Relaxed structures from a DFT study of these cases:
- a 2-atom W cluster on bare TiN(111), ending in Ti
- a single W adatom on bare TiN(111), ending in Ti
- a 3-atom W cluster on bare TiN(111), ending in Ti
- a 4-atom W cluster on bare TiN(111), ending in Ti
- a 5-atom W cluster on bare TiN(111), ending in Ti
- a 6-atom W cluster on bare TiN(111), ending in Ti

They can include metastable forms and reference structures, such as a clean host or a free molecule. Learned potentials proposed many of the starting structures, and made any amorphous part.

A slab (N36O12Ti48W4), relaxed in PBEsol with the first 48 atoms held:
100
Lattice="10.3475 0 0 -5.1737 8.9612 0 0 0 26.7" pbc="T T F"
O 1.725 0 2
O 6.898 0 2
O -0.862 1.494 2
O 4.311 1.494 2
O 1.725 2.987 2
O 6.898 2.987 2
O -0.862 4.481 2
O 4.311 4.481 2
O -3.449 5.974 2
O 1.725 5.974 2
O -0.862 7.468 2
O 4.311 7.468 2
Ti 3.449 0 2.95
Ti 8.623 0 2.95
Ti 0.862 1.494 2.95
Ti 6.036 1.494 2.95
Ti -1.725 2.987 2.95
Ti 3.449 2.987 2.95
Ti 0.862 4.481 2.95
Ti 6.036 4.481 2.95
Ti -1.725 5.974 2.95
Ti 3.449 5.974 2.95
Ti -4.312 7.468 2.95
Ti 0.862 7.468 2.95
N 0 0 4.17
N 5.174 0 4.17
N 2.587 1.494 4.17
N 7.761 1.494 4.17
N 0 2.987 4.17
N 5.174 2.987 4.17
N -2.587 4.481 4.17
N 2.587 4.481 4.17
N 0 5.974 4.17
N 5.174 5.974 4.17
N -2.587 7.468 4.17
N 2.587 7.468 4.17
Ti 1.725 0 5.389
Ti 6.898 0 5.389
Ti -0.862 1.494 5.389
Ti 4.311 1.494 5.389
Ti 1.725 2.987 5.389
Ti 6.898 2.987 5.389
Ti -0.862 4.481 5.389
Ti 4.311 4.481 5.389
Ti -3.449 5.974 5.389
Ti 1.725 5.974 5.389
Ti -0.862 7.468 5.389
Ti 4.311 7.468 5.389
N 0.846 1.494 6.614
N 6.043 1.494 6.601
N 3.446 2.993 6.602
N 8.616 2.993 6.618
N 0.861 4.472 6.618
N 6.044 4.495 6.614
N -1.717 5.977 6.618
N 3.457 5.971 6.618
N -4.313 7.476 6.618
N 0.871 7.453 6.614
N -1.728 8.955 6.601
N 3.443 8.956 6.618
Ti 2.58 1.494 7.803
Ti 7.766 1.494 7.848
Ti -0.029 2.989 7.85
Ti 5.177 2.993 7.803
Ti -2.571 4.505 7.849
Ti 2.584 4.485 7.848
Ti 0.013 5.948 7.849
Ti 5.187 6 7.849
Ti 2.603 7.443 7.85
Ti -2.589 7.463 7.848
Ti 0.003 8.955 7.803
Ti 5.144 8.959 7.849
N 4.311 1.494 8.992
N 1.716 2.99 9.023
N 6.905 2.993 9.023
N 4.313 4.49 9.023
N -0.86 7.459 9.023
N -3.458 8.959 9.023
N 1.731 8.955 9.023
N 9.46 1.494 9.106
N -0.862 4.481 9.119
N -3.436 5.996 9.106
N 1.737 5.952 9.106
N 4.311 7.468 9.119
Ti 0.92 1.494 10.113
Ti 6.007 4.431 10.113
Ti 0.833 7.518 10.113
Ti 3.472 0.04 10.177
Ti 8.58 0 10.181
Ti 5.99 1.494 10.177
Ti 3.472 2.947 10.177
Ti 8.58 2.987 10.181
Ti 0.884 4.444 10.181
Ti 3.471 5.938 10.181
Ti -1.703 6.011 10.181
Ti -4.29 7.505 10.181
W 5.146 0.051 12.216
W 2.645 1.495 12.216
W 5.145 2.938 12.216
W 4.312 1.495 13.871

A slab (N36O12Ti48W4, net moment 4.5 μB), relaxed in r2SCAN+rVV10 with the first 48 atoms held:
100
Lattice="10.3475 0 0 -5.1737 8.9612 0 0 0 26.7" pbc="T T F"
O 1.725 0 2
O 6.898 0 2
O -0.862 1.494 2
O 4.311 1.494 2
O 1.725 2.987 2
O 6.898 2.987 2
O -0.862 4.481 2
O 4.311 4.481 2
O -3.449 5.974 2
O 1.725 5.974 2
O -0.862 7.468 2
O 4.311 7.468 2
Ti 3.449 0 2.95
Ti 8.623 0 2.95
Ti 0.862 1.494 2.95
Ti 6.036 1.494 2.95
Ti -1.725 2.987 2.95
Ti 3.449 2.987 2.95
Ti 0.862 4.481 2.95
Ti 6.036 4.481 2.95
Ti -1.725 5.974 2.95
Ti 3.449 5.974 2.95
Ti -4.312 7.468 2.95
Ti 0.862 7.468 2.95
N 0 0 4.17
N 5.174 0 4.17
N 2.587 1.494 4.17
N 7.761 1.494 4.17
N 0 2.987 4.17
N 5.174 2.987 4.17
N -2.587 4.481 4.17
N 2.587 4.481 4.17
N 0 5.974 4.17
N 5.174 5.974 4.17
N -2.587 7.468 4.17
N 2.587 7.468 4.17
Ti 1.725 0 5.389
Ti 6.898 0 5.389
Ti -0.862 1.494 5.389
Ti 4.311 1.494 5.389
Ti 1.725 2.987 5.389
Ti 6.898 2.987 5.389
Ti -0.862 4.481 5.389
Ti 4.311 4.481 5.389
Ti -3.449 5.974 5.389
Ti 1.725 5.974 5.389
Ti -0.862 7.468 5.389
Ti 4.311 7.468 5.389
N 3.45 0.002 6.602
N 8.605 0.001 6.629
N 0.852 1.489 6.617
N 6.042 1.51 6.618
N 3.46 3.001 6.618
N 8.613 2.987 6.634
N 0.872 4.466 6.628
N 6.045 4.497 6.636
N -1.72 5.966 6.624
N 3.454 5.966 6.635
N 0.863 7.456 6.617
N 6.027 7.468 6.624
Ti 5.189 0.01 7.813
Ti 2.587 1.512 7.812
Ti -2.593 7.458 7.815
Ti 7.745 1.499 7.894
Ti -0.014 2.967 7.863
Ti 5.191 3.018 7.877
Ti -2.57 4.49 7.893
Ti 2.6 4.47 7.894
Ti 0.008 5.937 7.861
Ti 5.174 5.993 7.893
Ti 2.576 7.445 7.863
Ti 5.137 8.95 7.862
N 4.32 1.509 9
N -0.859 7.46 8.996
N -3.458 8.96 8.996
N 6.905 0.002 9.071
N 9.45 1.487 9.1
N 1.723 2.994 9.071
N 6.897 3 9.124
N -0.857 4.473 9.111
N 4.324 4.486 9.124
N 1.736 5.941 9.099
N -3.439 5.992 9.08
N 4.302 7.468 9.111
Ti 0.903 1.479 10.13
Ti 0.829 7.496 10.13
Ti 3.461 0.022 10.162
Ti -1.724 3.003 10.226
Ti 0.857 4.468 10.216
Ti 6.041 4.49 10.248
Ti 3.463 5.983 10.227
Ti 3.441 8.95 10.217
Ti 5.95 1.46 10.277
Ti 3.463 2.896 10.276
Ti -1.735 6.09 10.28
Ti -4.206 7.517 10.281
W 2.261 0.826 12.319
W -0.408 8.351 12.319
W 4.514 1.844 12.378
W -2.676 7.308 12.364

A slab (N36O12Ti48W4, net moment 2.5 μB), relaxed in RPBE with the first 48 atoms held:
100
Lattice="10.3475 0 0 -5.1737 8.9612 0 0 0 26.7" pbc="T T F"
O 1.725 0 2
O 6.898 0 2
O -0.862 1.494 2
O 4.311 1.494 2
O 1.725 2.987 2
O 6.898 2.987 2
O -0.862 4.481 2
O 4.311 4.481 2
O -3.449 5.974 2
O 1.725 5.974 2
O -0.862 7.468 2
O 4.311 7.468 2
Ti 3.449 0 2.95
Ti 8.623 0 2.95
Ti 0.862 1.494 2.95
Ti 6.036 1.494 2.95
Ti -1.725 2.987 2.95
Ti 3.449 2.987 2.95
Ti 0.862 4.481 2.95
Ti 6.036 4.481 2.95
Ti -1.725 5.974 2.95
Ti 3.449 5.974 2.95
Ti -4.312 7.468 2.95
Ti 0.862 7.468 2.95
N 0 0 4.17
N 5.174 0 4.17
N 2.587 1.494 4.17
N 7.761 1.494 4.17
N 0 2.987 4.17
N 5.174 2.987 4.17
N -2.587 4.481 4.17
N 2.587 4.481 4.17
N 0 5.974 4.17
N 5.174 5.974 4.17
N -2.587 7.468 4.17
N 2.587 7.468 4.17
Ti 1.725 0 5.389
Ti 6.898 0 5.389
Ti -0.862 1.494 5.389
Ti 4.311 1.494 5.389
Ti 1.725 2.987 5.389
Ti 6.898 2.987 5.389
Ti -0.862 4.481 5.389
Ti 4.311 4.481 5.389
Ti -3.449 5.974 5.389
Ti 1.725 5.974 5.389
Ti -0.862 7.468 5.389
Ti 4.311 7.468 5.389
N 3.45 0.002 6.638
N 8.608 0.001 6.662
N 0.852 1.489 6.652
N 6.041 1.509 6.652
N 3.46 2.999 6.652
N 8.614 2.988 6.667
N 0.871 4.468 6.662
N 6.045 4.495 6.669
N -1.72 5.967 6.659
N 3.454 5.966 6.667
N 0.863 7.457 6.652
N 6.028 7.468 6.658
Ti 5.189 0.01 7.871
Ti 2.587 1.512 7.871
Ti 7.747 1.498 7.944
Ti -0.015 2.967 7.917
Ti 5.191 3.018 7.931
Ti -2.569 4.489 7.944
Ti 2.597 4.471 7.944
Ti 0.008 5.937 7.916
Ti 5.172 5.993 7.944
Ti 2.577 7.445 7.916
Ti -2.591 7.462 7.874
Ti 5.138 8.95 7.916
N 1.717 0 9.082
N 6.903 0.001 9.148
N 4.321 1.51 9.085
N 1.723 2.992 9.149
N -0.859 7.461 9.082
N 9.45 1.489 9.181
N 6.898 3 9.199
N -0.856 4.471 9.197
N 4.323 4.487 9.199
N 1.738 5.942 9.181
N -3.439 5.992 9.16
N 4.3 7.469 9.197
Ti 0.9 1.479 10.23
Ti 0.83 7.494 10.23
Ti 3.462 0.023 10.262
Ti -1.732 2.999 10.312
Ti 0.863 4.467 10.307
Ti 6.044 4.494 10.341
Ti 3.463 5.975 10.312
Ti 3.436 8.955 10.307
Ti 5.963 1.465 10.367
Ti 3.461 2.909 10.367
Ti -1.735 6.079 10.371
Ti -4.215 7.511 10.372
W 2.258 0.854 12.469
W 4.53 1.87 12.52
W -2.67 7.32 12.507
W -0.384 8.359 12.47

A slab (N36O12Ti48W4, net moment 2.1 μB), relaxed in r2SCAN+rVV10 with the first 48 atoms held:
100
Lattice="10.3475 0 0 -5.1737 8.9612 0 0 0 26.7" pbc="T T F"
O 1.725 0 2
O 6.898 0 2
O -0.862 1.494 2
O 4.311 1.494 2
O 1.725 2.987 2
O 6.898 2.987 2
O -0.862 4.481 2
O 4.311 4.481 2
O -3.449 5.974 2
O 1.725 5.974 2
O -0.862 7.468 2
O 4.311 7.468 2
Ti 3.449 0 2.95
Ti 8.623 0 2.95
Ti 0.862 1.494 2.95
Ti 6.036 1.494 2.95
Ti -1.725 2.987 2.95
Ti 3.449 2.987 2.95
Ti 0.862 4.481 2.95
Ti 6.036 4.481 2.95
Ti -1.725 5.974 2.95
Ti 3.449 5.974 2.95
Ti -4.312 7.468 2.95
Ti 0.862 7.468 2.95
N 0 0 4.17
N 5.174 0 4.17
N 2.587 1.494 4.17
N 7.761 1.494 4.17
N 0 2.987 4.17
N 5.174 2.987 4.17
N -2.587 4.481 4.17
N 2.587 4.481 4.17
N 0 5.974 4.17
N 5.174 5.974 4.17
N -2.587 7.468 4.17
N 2.587 7.468 4.17
Ti 1.725 0 5.389
Ti 6.898 0 5.389
Ti -0.862 1.494 5.389
Ti 4.311 1.494 5.389
Ti 1.725 2.987 5.389
Ti 6.898 2.987 5.389
Ti -0.862 4.481 5.389
Ti 4.311 4.481 5.389
Ti -3.449 5.974 5.389
Ti 1.725 5.974 5.389
Ti -0.862 7.468 5.389
Ti 4.311 7.468 5.389
N 0.849 1.494 6.626
N 6.04 1.494 6.615
N 3.447 2.991 6.615
N 8.619 2.991 6.633
N 0.861 4.475 6.633
N 6.043 4.493 6.626
N -1.719 5.976 6.633
N 3.455 5.973 6.633
N -4.313 7.474 6.633
N 0.869 7.456 6.626
N -1.727 8.958 6.615
N 3.445 8.957 6.633
Ti 2.575 1.494 7.828
Ti 5.179 2.997 7.828
Ti 0.006 8.952 7.828
Ti 10.325 0 7.872
Ti 7.763 1.494 7.874
Ti -0.023 2.987 7.872
Ti -2.575 4.5 7.871
Ti 2.586 4.483 7.874
Ti 0.011 5.955 7.871
Ti 5.185 5.994 7.871
Ti 2.598 7.448 7.872
Ti -2.588 7.466 7.874
N 4.312 1.494 9.017
N 9.467 1.494 9.111
N 1.714 2.99 9.052
N 6.906 2.995 9.052
N -0.862 4.481 9.123
N 4.314 4.492 9.052
N -3.44 5.99 9.111
N 1.734 5.959 9.111
N -0.86 7.457 9.052
N 4.311 7.468 9.123
N -3.46 8.958 9.052
N 1.733 8.954 9.052
Ti 3.47 0.037 10.227
Ti 8.592 0.004 10.242
Ti 0.914 1.494 10.172
Ti 5.994 1.494 10.227
Ti 3.47 2.95 10.228
Ti 8.592 2.983 10.242
Ti 6.01 4.436 10.171
Ti 0.881 4.456 10.242
Ti 3.461 5.946 10.242
Ti -1.713 6.003 10.242
Ti -4.292 7.493 10.242
Ti 0.837 7.513 10.172
W 5.148 0.046 12.272
W 2.639 1.494 12.272
W 5.148 2.943 12.272
W 4.312 1.494 13.924

A slab (N36O12Ti48W4, net moment 1.4 μB), relaxed in RPBE with the first 48 atoms held:
100
Lattice="10.3475 0 0 -5.1737 8.9612 0 0 0 26.7" pbc="T T F"
O 1.725 0 2
O 6.898 0 2
O -0.862 1.494 2
O 4.311 1.494 2
O 1.725 2.987 2
O 6.898 2.987 2
O -0.862 4.481 2
O 4.311 4.481 2
O -3.449 5.974 2
O 1.725 5.974 2
O -0.862 7.468 2
O 4.311 7.468 2
Ti 3.449 0 2.95
Ti 8.623 0 2.95
Ti 0.862 1.494 2.95
Ti 6.036 1.494 2.95
Ti -1.725 2.987 2.95
Ti 3.449 2.987 2.95
Ti 0.862 4.481 2.95
Ti 6.036 4.481 2.95
Ti -1.725 5.974 2.95
Ti 3.449 5.974 2.95
Ti -4.312 7.468 2.95
Ti 0.862 7.468 2.95
N 0 0 4.17
N 5.174 0 4.17
N 2.587 1.494 4.17
N 7.761 1.494 4.17
N 0 2.987 4.17
N 5.174 2.987 4.17
N -2.587 4.481 4.17
N 2.587 4.481 4.17
N 0 5.974 4.17
N 5.174 5.974 4.17
N -2.587 7.468 4.17
N 2.587 7.468 4.17
Ti 1.725 0 5.389
Ti 6.898 0 5.389
Ti -0.862 1.494 5.389
Ti 4.311 1.494 5.389
Ti 1.725 2.987 5.389
Ti 6.898 2.987 5.389
Ti -0.862 4.481 5.389
Ti 4.311 4.481 5.389
Ti -3.449 5.974 5.389
Ti 1.725 5.974 5.389
Ti -0.862 7.468 5.389
Ti 4.311 7.468 5.389
N 0.849 1.494 6.662
N 6.04 1.494 6.65
N 3.447 2.991 6.65
N 8.617 2.992 6.665
N 0.861 4.474 6.665
N 6.043 4.492 6.662
N -1.718 5.977 6.665
N 3.456 5.972 6.665
N -4.313 7.475 6.665
N 0.869 7.456 6.662
N -1.727 8.957 6.65
N 3.444 8.957 6.665
Ti 2.579 1.494 7.886
Ti 7.766 1.494 7.927
Ti -0.027 2.989 7.925
Ti 5.178 2.994 7.886
Ti -2.572 4.503 7.925
Ti 2.584 4.485 7.927
Ti 0.012 5.95 7.925
Ti 5.186 5.998 7.925
Ti 2.602 7.446 7.925
Ti -2.589 7.463 7.927
Ti 0.004 8.955 7.886
Ti 5.147 8.96 7.925
N 4.311 1.494 9.106
N 1.715 2.991 9.129
N 6.906 2.994 9.129
N 4.313 4.49 9.129
N -0.861 7.458 9.129
N -3.458 8.958 9.129
N 1.732 8.955 9.129
N 9.462 1.494 9.197
N -0.862 4.481 9.211
N -3.438 5.994 9.197
N 1.736 5.954 9.197
N 4.311 7.468 9.211
Ti 3.468 0.034 10.335
Ti 8.587 0.001 10.332
Ti 0.908 1.494 10.256
Ti 5.997 1.494 10.335
Ti 3.469 2.954 10.335
Ti 8.587 2.986 10.332
Ti 6.013 4.441 10.256
Ti 0.881 4.45 10.332
Ti 3.466 5.943 10.332
Ti -1.707 6.006 10.332
Ti -4.293 7.499 10.332
Ti 0.839 7.507 10.256
W 5.154 0.034 12.417
W 2.625 1.494 12.417
W 5.154 2.953 12.417
W 4.311 1.494 14.1

A slab (N36O12Ti48W5), relaxed in PBEsol with the first 48 atoms held:
101
Lattice="10.3475 0 0 -5.1737 8.9612 0 0 0 26.7" pbc="T T F"
O 1.725 0 2
O 6.898 0 2
O -0.862 1.494 2
O 4.311 1.494 2
O 1.725 2.987 2
O 6.898 2.987 2
O -0.862 4.481 2
O 4.311 4.481 2
O -3.449 5.974 2
O 1.725 5.974 2
O -0.862 7.468 2
O 4.311 7.468 2
Ti 3.449 0 2.95
Ti 8.623 0 2.95
Ti 0.862 1.494 2.95
Ti 6.036 1.494 2.95
Ti -1.725 2.987 2.95
Ti 3.449 2.987 2.95
Ti 0.862 4.481 2.95
Ti 6.036 4.481 2.95
Ti -1.725 5.974 2.95
Ti 3.449 5.974 2.95
Ti -4.312 7.468 2.95
Ti 0.862 7.468 2.95
N 0 0 4.17
N 5.174 0 4.17
N 2.587 1.494 4.17
N 7.761 1.494 4.17
N 0 2.987 4.17
N 5.174 2.987 4.17
N -2.587 4.481 4.17
N 2.587 4.481 4.17
N 0 5.974 4.17
N 5.174 5.974 4.17
N -2.587 7.468 4.17
N 2.587 7.468 4.17
Ti 1.725 0 5.389
Ti 6.898 0 5.389
Ti -0.862 1.494 5.389
Ti 4.311 1.494 5.389
Ti 1.725 2.987 5.389
Ti 6.898 2.987 5.389
Ti -0.862 4.481 5.389
Ti 4.311 4.481 5.389
Ti -3.449 5.974 5.389
Ti 1.725 5.974 5.389
Ti -0.862 7.468 5.389
Ti 4.311 7.468 5.389
N 3.433 0.011 6.62
N 8.632 0 6.597
N 0.869 1.508 6.622
N 6.032 1.488 6.608
N -1.711 2.992 6.613
N 3.454 2.982 6.62
N 0.862 4.49 6.615
N 6.048 4.463 6.61
N -1.735 5.983 6.618
N 3.452 5.962 6.597
N -4.301 7.472 6.604
N 0.844 7.474 6.606
Ti 0.03 0.006 7.823
Ti 7.764 1.491 7.792
Ti -2.568 4.477 7.844
Ti 2.582 4.466 7.837
Ti -0.029 5.987 7.841
Ti 5.192 5.957 7.792
Ti 2.575 7.449 7.767
Ti 5.137 0.009 7.854
Ti 2.575 1.511 7.881
Ti 0.025 3.018 7.86
Ti 5.184 2.954 7.852
Ti -2.596 7.488 7.862
N 6.874 0.002 8.974
N -0.849 1.491 9.012
N 4.323 4.451 9.024
N -3.447 5.971 9.046
N 1.728 5.966 8.99
N 4.322 7.481 8.966
N 1.716 0.025 9.113
N 4.308 1.501 9.112
N 1.727 2.994 9.129
N 6.904 2.977 9.055
N -0.849 4.513 9.096
N -0.886 7.477 9.093
Ti 8.608 2.946 10.112
Ti 3.524 6.019 10.119
Ti 0.909 7.486 10.136
Ti 3.404 8.948 10.13
Ti 3.466 0.014 10.189
Ti 0.801 1.472 10.217
Ti 6.115 1.462 10.221
Ti 3.465 3.02 10.182
Ti 0.9 4.543 10.169
Ti 6.011 4.531 10.178
Ti -1.743 5.979 10.177
Ti 5.984 7.438 10.198
W 8.154 1.559 12.221
W 5.234 5.946 12.197
W 2.437 6.597 12.259
W 4.296 8.194 12.347
W 1.36 8.828 12.407

A slab (N36O12Ti48W5), relaxed in PBEsol with the first 48 atoms held:
101
Lattice="10.3475 0 0 -5.1737 8.9612 0 0 0 26.7" pbc="T T F"
O 1.725 0 2
O 6.898 0 2
O -0.862 1.494 2
O 4.311 1.494 2
O 1.725 2.987 2
O 6.898 2.987 2
O -0.862 4.481 2
O 4.311 4.481 2
O -3.449 5.974 2
O 1.725 5.974 2
O -0.862 7.468 2
O 4.311 7.468 2
Ti 3.449 0 2.95
Ti 8.623 0 2.95
Ti 0.862 1.494 2.95
Ti 6.036 1.494 2.95
Ti -1.725 2.987 2.95
Ti 3.449 2.987 2.95
Ti 0.862 4.481 2.95
Ti 6.036 4.481 2.95
Ti -1.725 5.974 2.95
Ti 3.449 5.974 2.95
Ti -4.312 7.468 2.95
Ti 0.862 7.468 2.95
N 0 0 4.17
N 5.174 0 4.17
N 2.587 1.494 4.17
N 7.761 1.494 4.17
N 0 2.987 4.17
N 5.174 2.987 4.17
N -2.587 4.481 4.17
N 2.587 4.481 4.17
N 0 5.974 4.17
N 5.174 5.974 4.17
N -2.587 7.468 4.17
N 2.587 7.468 4.17
Ti 1.725 0 5.389
Ti 6.898 0 5.389
Ti -0.862 1.494 5.389
Ti 4.311 1.494 5.389
Ti 1.725 2.987 5.389
Ti 6.898 2.987 5.389
Ti -0.862 4.481 5.389
Ti 4.311 4.481 5.389
Ti -3.449 5.974 5.389
Ti 1.725 5.974 5.389
Ti -0.862 7.468 5.389
Ti 4.311 7.468 5.389
N 8.612 0.004 6.613
N 0.853 1.501 6.582
N 6.032 1.479 6.611
N 3.451 3.001 6.583
N 8.601 2.99 6.613
N 0.852 4.502 6.603
N 6.042 4.493 6.615
N -1.717 5.966 6.628
N 3.46 5.995 6.612
N -4.294 7.465 6.61
N 0.868 7.459 6.627
N -1.709 8.939 6.611
Ti 2.597 1.477 7.74
Ti 7.734 1.468 7.846
Ti -0.019 3.027 7.79
Ti 5.191 2.995 7.789
Ti 2.564 4.518 7.792
Ti 5.21 5.986 7.844
Ti 5.16 8.951 7.788
Ti 7.732 4.483 7.867
Ti 0.005 5.97 7.887
Ti -2.55 7.458 7.864
Ti 2.601 7.496 7.866
Ti -0.005 8.927 7.865
N 4.316 1.463 8.995
N 9.472 1.504 8.993
N 1.709 3.02 8.957
N 4.313 4.499 8.991
N -3.423 8.945 8.992
N 6.867 2.996 9.07
N -0.847 4.491 9.087
N -3.435 5.956 9.126
N 1.711 5.97 9.09
N -0.856 7.462 9.14
N 4.325 7.502 9.069
N 1.736 8.942 9.127
Ti 0.893 1.493 10.011
Ti 3.44 2.963 10.012
Ti 5.989 1.54 10.149
Ti -1.691 2.984 10.125
Ti 3.441 5.948 10.124
Ti -4.32 7.535 10.147
Ti -1.725 5.953 10.18
Ti 0.885 7.464 10.181
Ti 3.406 0.076 10.251
Ti 8.746 0.068 10.28
Ti 0.937 4.359 10.335
Ti 5.92 4.412 10.279
W 0.383 0.113 12.181
W -0.268 2.422 12.242
W 4.899 2.724 12.184
W 3.221 4.438 12.238
W 2.195 2.188 12.3

A slab (N36O12Ti48W5), relaxed in PBEsol with the first 48 atoms held:
101
Lattice="10.3475 0 0 -5.1737 8.9612 0 0 0 26.7" pbc="T T F"
O 1.725 0 2
O 6.898 0 2
O -0.862 1.494 2
O 4.311 1.494 2
O 1.725 2.987 2
O 6.898 2.987 2
O -0.862 4.481 2
O 4.311 4.481 2
O -3.449 5.974 2
O 1.725 5.974 2
O -0.862 7.468 2
O 4.311 7.468 2
Ti 3.449 0 2.95
Ti 8.623 0 2.95
Ti 0.862 1.494 2.95
Ti 6.036 1.494 2.95
Ti -1.725 2.987 2.95
Ti 3.449 2.987 2.95
Ti 0.862 4.481 2.95
Ti 6.036 4.481 2.95
Ti -1.725 5.974 2.95
Ti 3.449 5.974 2.95
Ti -4.312 7.468 2.95
Ti 0.862 7.468 2.95
N 0 0 4.17
N 5.174 0 4.17
N 2.587 1.494 4.17
N 7.761 1.494 4.17
N 0 2.987 4.17
N 5.174 2.987 4.17
N -2.587 4.481 4.17
N 2.587 4.481 4.17
N 0 5.974 4.17
N 5.174 5.974 4.17
N -2.587 7.468 4.17
N 2.587 7.468 4.17
Ti 1.725 0 5.389
Ti 6.898 0 5.389
Ti -0.862 1.494 5.389
Ti 4.311 1.494 5.389
Ti 1.725 2.987 5.389
Ti 6.898 2.987 5.389
Ti -0.862 4.481 5.389
Ti 4.311 4.481 5.389
Ti -3.449 5.974 5.389
Ti 1.725 5.974 5.389
Ti -0.862 7.468 5.389
Ti 4.311 7.468 5.389
N 3.439 0.005 6.599
N 0.841 1.486 6.619
N 6.041 1.503 6.591
N -1.719 2.998 6.608
N 3.438 2.992 6.606
N 0.867 4.468 6.614
N 6.043 4.505 6.612
N -1.715 5.985 6.605
N 3.456 5.968 6.626
N 0.884 7.459 6.608
N 6.028 7.477 6.622
N 3.452 8.948 6.62
Ti 2.555 1.498 7.834
Ti 7.775 1.487 7.801
Ti 5.168 3.022 7.783
Ti -2.571 4.52 7.833
Ti 0.042 5.956 7.833
Ti -2.602 7.478 7.822
Ti 0.018 8.96 7.764
Ti -0.004 2.978 7.855
Ti 2.575 4.474 7.852
Ti 5.185 5.99 7.868
Ti 2.609 7.446 7.872
Ti 5.144 8.945 7.886
N -0.844 7.457 8.937
N 6.905 0.006 9.026
N 4.3 1.504 8.953
N 6.898 3.003 8.967
N 1.706 0.001 9.067
N 9.477 1.475 9.098
N 1.707 2.982 9.087
N -0.836 4.49 9.078
N 4.33 4.492 9.055
N 1.738 5.962 9.124
N 6.886 5.99 9.104
N 4.308 7.471 9.156
Ti 5.986 1.514 10.103
Ti 8.563 2.97 10.114
Ti -1.697 6.034 10.136
Ti -1.675 8.952 10.131
Ti 8.537 0.073 10.25
Ti 0.907 1.487 10.196
Ti 3.5 2.956 10.159
Ti 6.041 4.389 10.227
Ti 0.857 4.477 10.179
Ti 3.482 5.949 10.184
Ti -4.266 7.477 10.199
Ti 0.781 7.511 10.174
W 7.324 2.202 12.202
W -1.105 7.35 12.2
W 5.712 0.173 12.313
W 3.462 1.209 12.289
W 5.041 3.108 12.341

A slab (N36O12Ti48W5), relaxed in PBEsol with the first 48 atoms held:
101
Lattice="10.3475 0 0 -5.1737 8.9612 0 0 0 26.7" pbc="T T F"
O 1.725 0 2
O 6.898 0 2
O -0.862 1.494 2
O 4.311 1.494 2
O 1.725 2.987 2
O 6.898 2.987 2
O -0.862 4.481 2
O 4.311 4.481 2
O -3.449 5.974 2
O 1.725 5.974 2
O -0.862 7.468 2
O 4.311 7.468 2
Ti 3.449 0 2.95
Ti 8.623 0 2.95
Ti 0.862 1.494 2.95
Ti 6.036 1.494 2.95
Ti -1.725 2.987 2.95
Ti 3.449 2.987 2.95
Ti 0.862 4.481 2.95
Ti 6.036 4.481 2.95
Ti -1.725 5.974 2.95
Ti 3.449 5.974 2.95
Ti -4.312 7.468 2.95
Ti 0.862 7.468 2.95
N 0 0 4.17
N 5.174 0 4.17
N 2.587 1.494 4.17
N 7.761 1.494 4.17
N 0 2.987 4.17
N 5.174 2.987 4.17
N -2.587 4.481 4.17
N 2.587 4.481 4.17
N 0 5.974 4.17
N 5.174 5.974 4.17
N -2.587 7.468 4.17
N 2.587 7.468 4.17
Ti 1.725 0 5.389
Ti 6.898 0 5.389
Ti -0.862 1.494 5.389
Ti 4.311 1.494 5.389
Ti 1.725 2.987 5.389
Ti 6.898 2.987 5.389
Ti -0.862 4.481 5.389
Ti 4.311 4.481 5.389
Ti -3.449 5.974 5.389
Ti 1.725 5.974 5.389
Ti -0.862 7.468 5.389
Ti 4.311 7.468 5.389
N 3.447 0.006 6.593
N 0.85 1.499 6.605
N 6.039 1.502 6.604
N 3.454 3.005 6.607
N 8.621 2.984 6.616
N 0.871 4.476 6.623
N 6.049 4.491 6.614
N -1.709 5.968 6.613
N 3.453 5.975 6.62
N 0.859 7.454 6.613
N 6.026 7.466 6.603
N 3.43 8.956 6.614
Ti 10.315 0.002 7.807
Ti 2.568 1.521 7.791
Ti 7.749 1.501 7.849
Ti -0.008 2.989 7.849
Ti 5.186 3.014 7.832
Ti -2.59 7.46 7.796
Ti 0.007 8.955 7.796
Ti -2.561 4.478 7.852
Ti 2.602 4.49 7.858
Ti 0.013 5.952 7.86
Ti 5.178 5.978 7.854
Ti 2.567 7.446 7.854
N 1.725 0.007 8.991
N 4.319 1.526 8.973
N -0.877 7.461 9.025
N 1.727 8.942 9.043
N 9.465 1.486 9.066
N 1.713 2.993 9.052
N 6.908 3.002 9.073
N -0.855 4.467 9.116
N 4.326 4.496 9.088
N -3.433 5.955 9.051
N 1.732 5.959 9.123
N 4.291 7.473 9.054
Ti 3.494 0.045 10.117
Ti -4.29 7.518 10.142
Ti 0.879 1.434 10.169
Ti 6 1.472 10.161
Ti 3.454 2.941 10.162
Ti 8.615 2.962 10.177
Ti 0.871 4.451 10.172
Ti 6.034 4.464 10.181
Ti -1.766 6.031 10.16
Ti 3.465 5.995 10.187
Ti 0.805 7.54 10.18
Ti 3.474 8.951 10.199
W -4.814 8.77 12.214
W 4.801 2.269 12.258
W -2.394 7.813 12.305
W 2.494 1.238 12.407
W 0.007 8.905 12.371
